Relaxed surfaces of SN2Ca4 (Pnma)

Miller indices refer to the conventional cell with roughly a = 11.1 Å, b = 3.6 Å, c = 12.9 Å. A slab's termination, or an adsorbate's site, needn't be the most stable one. Unless it was free, the lattice is the bulk crystal's, which may come from another functional.

A (001) slab (16 Ca, 8 N and 4 S atoms), relaxed in r2SCAN+rVV10:
28
Lattice="3.6625 0 0 0 10.8755 0 0 0 27.0024" pbc="T T F"
Ca 2.747 0.041 7.7
Ca 0.916 7.684 8.345
S 2.747 2.609 8.431
N 0.916 10.069 8.838
N 2.747 6.452 8.971
Ca 0.916 4.64 9.083
Ca 0.916 1.38 10.158
Ca 2.747 9.518 10.579
Ca 2.747 6.157 11.217
N 0.916 4.549 11.613
N 2.747 0.733 11.711
S 0.916 8.161 12.304
Ca 2.747 3.12 12.364
Ca 0.916 0.143 13.117
Ca 0.916 5.581 13.886
Ca 2.747 8.558 14.638
S 0.916 2.723 14.698
N 2.747 6.171 15.292
N 0.916 9.987 15.389
Ca 2.747 0.719 15.786
Ca 2.747 4.08 16.424
Ca 0.916 6.817 16.845
Ca 0.916 10.077 17.919
N 2.747 1.014 18.032
N 0.916 4.631 18.165
S 2.747 8.047 18.572
Ca 0.916 2.246 18.657
Ca 2.747 5.479 19.303

A (100) slab (16 Ca, 8 N and 4 S atoms), relaxed in r2SCAN+rVV10:
28
Lattice="3.6625 0 0 0 12.8935 0 0 0 25.8036" pbc="T T F"
S 0.916 4.375 7.708
Ca 2.747 2.359 8.025
Ca 2.747 6.255 8.654
Ca 0.916 11.985 9.292
N 0.916 1.405 9.401
N 0.916 7.755 9.489
Ca 2.747 9.072 9.978
Ca 0.916 3.761 10.471
N 2.747 11.448 10.672
Ca 2.747 0.959 10.981
N 2.747 5.034 11.219
Ca 0.916 6.66 11.484
Ca 0.916 10.7 12.369
S 0.916 2.037 12.935
S 2.747 8.484 12.868
Ca 2.747 4.253 13.435
Ca 2.747 0.213 14.32
N 0.916 11.48 14.584
Ca 0.916 7.406 14.823
N 0.916 5.001 15.132
Ca 2.747 10.208 15.333
Ca 0.916 2.625 15.826
N 2.747 1.308 16.315
N 2.747 7.851 16.402
Ca 2.747 5.538 16.511
Ca 0.916 12.702 17.149
Ca 0.916 8.806 17.779
S 2.747 10.821 18.095

A (101) slab (32 Ca, 16 N and 8 S atoms), relaxed in r2SCAN+rVV10 with the first 30 atoms held:
56
Lattice="3.6625 0 0 0 16.8677 0 0 0 32.5432" pbc="T T F"
N 0.916 0.564 12.099
Ca 0.916 8.636 12.386
S 2.747 13.536 12.809
Ca 2.747 5.348 13.243
N 2.747 10.024 13.316
Ca 2.747 1.246 13.624
Ca 0.916 15.622 13.607
N 0.916 6.844 13.916
Ca 0.916 11.52 13.988
S 0.916 3.332 14.422
Ca 2.747 8.232 14.845
N 2.747 16.304 15.132
Ca 2.747 13.917 15.823
Ca 0.916 5.76 16.152
N 0.916 12.45 16.257
Ca 2.747 2.853 16.613
Ca 0.916 16.715 16.72
Ca 2.747 10.908 16.933
S 0.916 8.667 17.036
N 2.747 5.086 17.525
N 0.916 1.926 18.02
S 2.747 15.213 18.509
Ca 0.916 12.972 18.611
Ca 2.747 7.165 18.824
Ca 0.916 4.159 18.931
N 2.747 11.43 19.288
Ca 2.747 1.252 19.392
Ca 0.916 9.963 19.721
N 0.916 7.576 20.412
Ca 0.916 15.648 20.699
Ca 2.747 6.889 7.769
Ca 0.916 15.962 7.988
N 0.916 5.561 8.127
Ca 2.747 12.724 8.439
Ca 2.747 3.869 8.509
S 0.916 1.679 8.751
N 2.747 15.055 9.087
N 0.916 12.056 9.709
S 2.747 8.174 10.259
Ca 0.916 5.959 10.401
Ca 2.747 0.279 10.526
Ca 0.916 14.103 10.687
Ca 2.747 10.968 10.912
N 2.747 4.385 11.022
Ca 0.916 2.966 11.377
S 2.747 3.674 21.189
N 2.747 0.214 21.683
Ca 2.747 8.436 21.772
Ca 2.747 12.264 21.79
Ca 0.916 5.805 22.147
Ca 0.916 1.679 22.189
N 0.916 14.01 22.247
S 0.916 10.305 22.728
Ca 2.747 15.103 23.141
N 2.747 6.945 23.489
Ca 0.916 7.941 24.417

A (013) slab (64 Ca, 32 N and 16 S atoms), relaxed in r2SCAN+rVV10:
112
Lattice="10.8755 0 0 0 16.9402 0 0 0 26.6042" pbc="T T F"
N 9.541 0.697 8.275
S 8.261 4.482 8.281
N 6.772 9.167 8.275
S 8.053 12.952 8.281
Ca 7.814 7.253 8.507
Ca 8.499 15.723 8.507
Ca 7.222 1.66 8.624
Ca 9.091 10.13 8.624
Ca 5.468 4.84 8.771
Ca 10.845 13.31 8.771
Ca 4.799 8.264 9.047
Ca 0.639 16.734 9.047
Ca 10.127 2.554 9.066
Ca 6.186 11.024 9.066
N 9.936 8.052 9.223
N 6.378 16.522 9.223
Ca 10.604 5.937 9.356
Ca 5.71 14.407 9.356
S 2.601 6.269 9.529
S 2.837 14.739 9.529
N 4.774 2.843 9.551
N 0.663 11.313 9.551
Ca 4.313 0.489 9.651
Ca 1.125 8.959 9.651
Ca 2.595 3.401 9.976
Ca 2.843 11.871 9.976
N 6.169 6.581 10.271
N 10.144 15.051 10.271
N 0.987 1.713 10.545
N 4.451 10.183 10.545
S 8.237 2.183 11.278
Ca 7.755 5.014 11.268
S 8.077 10.654 11.278
Ca 8.558 13.484 11.268
Ca 9.516 8.048 11.479
Ca 6.797 16.518 11.479
Ca 10.12 0.083 11.66
Ca 5.417 2.651 11.736
N 10.08 5.64 11.7
Ca 6.193 8.553 11.66
Ca 0.02 11.121 11.736
N 6.234 14.11 11.7
Ca 4.647 5.889 11.948
Ca 0.791 14.359 11.948
N 4.655 0.411 12.137
N 0.783 8.881 12.137
Ca 10.71 3.415 12.166
Ca 5.604 11.885 12.166
Ca 1.309 6.521 12.401
Ca 4.129 14.991 12.401
Ca 2.363 0.996 12.498
Ca 3.075 9.466 12.498
S 2.739 3.977 12.684
S 2.699 12.447 12.684
N 6.288 4.418 13.239
N 10.025 12.888 13.239
N 4.587 7.771 13.365
N 0.85 16.241 13.365
S 8.137 8.212 13.92
S 8.177 16.682 13.92
Ca 7.801 2.723 14.106
Ca 8.513 11.194 14.106
Ca 9.567 5.668 14.203
Ca 6.747 14.138 14.203
Ca 5.272 0.304 14.438
Ca 0.166 8.774 14.438
N 10.093 3.308 14.467
N 6.221 11.778 14.467
Ca 6.229 6.301 14.656
Ca 10.085 14.771 14.656
Ca 10.855 1.068 14.868
Ca 4.683 3.636 14.944
N 0.796 6.55 14.905
Ca 5.458 9.539 14.868
Ca 0.755 12.106 14.944
N 4.642 15.02 14.905
Ca 1.359 4.141 15.125
Ca 4.078 12.612 15.125
S 2.799 1.536 15.326
Ca 3.12 7.175 15.336
S 2.639 10.006 15.326
Ca 2.317 15.645 15.336
N 6.424 2.006 16.059
N 9.889 10.476 16.059
N 4.706 5.608 16.334
N 0.732 14.078 16.334
Ca 8.033 0.318 16.629
Ca 8.281 8.788 16.629
Ca 9.751 3.23 16.953
Ca 6.563 11.7 16.953
N 10.212 0.876 17.053
S 8.275 5.92 17.075
N 6.101 9.346 17.053
S 8.039 14.39 17.075
Ca 0.272 6.253 17.248
Ca 5.166 14.723 17.248
N 0.94 4.137 17.381
N 4.498 12.607 17.381
Ca 4.69 1.165 17.538
Ca 0.748 9.635 17.538
Ca 6.076 3.925 17.557
Ca 10.237 12.395 17.557
Ca 5.407 7.349 17.834
Ca 0.031 15.82 17.834
Ca 1.784 2.059 17.98
Ca 3.654 10.529 17.98
Ca 3.062 4.936 18.097
Ca 2.376 13.406 18.097
N 4.104 3.022 18.329
S 2.615 7.707 18.323
N 1.334 11.492 18.329
S 2.823 16.177 18.323

A (001) slab (32 Ca, 16 N and 8 S atoms), relaxed in r2SCAN+rVV10 with the first 30 atoms held:
56
Lattice="3.6625 0 0 0 10.8755 0 0 0 39.8959" pbc="T T F"
Ca 0.916 0.215 13.046
Ca 0.916 5.653 13.957
Ca 2.747 8.601 14.606
S 0.916 2.765 14.698
N 0.916 10.08 15.316
N 2.747 6.267 15.358
Ca 2.747 0.81 15.777
Ca 2.747 4.131 16.476
Ca 0.916 6.744 16.973
Ca 0.916 10.066 17.672
N 2.747 0.796 18.133
N 0.916 4.608 18.092
Ca 0.916 2.274 18.843
S 2.747 8.111 18.751
Ca 2.747 5.223 19.492
Ca 2.747 10.66 20.404
S 2.747 2.673 21.144
Ca 0.916 7.712 21.053
N 2.747 6.234 21.763
N 0.916 10.046 21.804
Ca 0.916 4.628 22.224
Ca 0.916 1.307 22.923
Ca 2.747 9.569 23.419
Ca 2.747 6.248 24.118
N 2.747 0.829 24.538
N 0.916 4.642 24.58
S 0.916 8.203 25.198
Ca 2.747 3.164 25.29
Ca 0.916 0.215 25.939
Ca 0.916 5.653 26.85
Ca 2.747 0.112 7.669
Ca 0.916 7.744 8.321
S 2.747 2.688 8.391
N 0.916 10.131 8.8
N 2.747 6.521 8.969
Ca 0.916 4.713 9.085
Ca 0.916 1.454 10.115
Ca 2.747 9.578 10.538
Ca 2.747 6.224 11.226
N 0.916 4.625 11.631
N 2.747 0.806 11.654
S 0.916 8.228 12.29
Ca 2.747 3.191 12.362
Ca 2.747 8.629 27.534
S 0.916 2.79 27.606
N 2.747 6.244 28.242
N 0.916 10.063 28.265
Ca 2.747 0.786 28.67
Ca 2.747 4.141 29.358
Ca 0.916 6.892 29.781
Ca 0.916 10.151 30.811
N 2.747 1.083 30.927
N 0.916 4.693 31.096
S 2.747 8.126 31.504
Ca 0.916 2.306 31.574
Ca 2.747 5.549 32.227
